Relaxed crystal structures

Nb2Ge (Pnma), relaxed in r2SCAN:
{"group": "Pnma", "cell": {"a": 6.821, "b": 3.545, "c": 8.497}, "sites": [["Nb", "4c", 0.0491, 0.25, 0.1714], ["Nb", "4c", 0.1369, 0.25, 0.5629], ["Ge", "4c", 0.2444, 0.25, 0.8605]]}

Nb2Ge (I4/mcm), relaxed in r2SCAN:
{"group": "I4/mcm", "cell": {"a": 6.195, "c": 5.325}, "sites": [["Nb", "8h", 0.1595, 0.6595, 0], ["Ge", "4a", 0, 0, 0.25]]}

NbGeAs (P4/nmm), relaxed in PBEsol:
{"group": "P4/nmm", "origin": 2, "cell": {"a": 3.552, "c": 7.907}, "sites": [["Nb", "2c", 0.25, 0.25, 0.2608], ["Ge", "2a", 0.75, 0.25, 0], ["As", "2c", 0.25, 0.25, 0.6094]]}

Nb2Si (Pnma), relaxed in r2SCAN:
{"group": "Pnma", "cell": {"a": 6.751, "b": 3.507, "c": 8.361}, "sites": [["Nb", "4c", 0.0431, 0.25, 0.1706], ["Nb", "4c", 0.1385, 0.25, 0.5626], ["Si", "4c", 0.2486, 0.25, 0.8598]]}

Nb2RhGa3 (P63/mmc), relaxed in r2SCAN:
{"group": "P6_3/mmc", "cell": {"a": 5.159, "c": 7.931}, "sites": [["Nb", "4f", "1/3", "2/3", 0.0722], ["Rh", "2a", 0, 0, 0], ["Ga", "6h", 0.8286, 0.6572, 0.25]]}
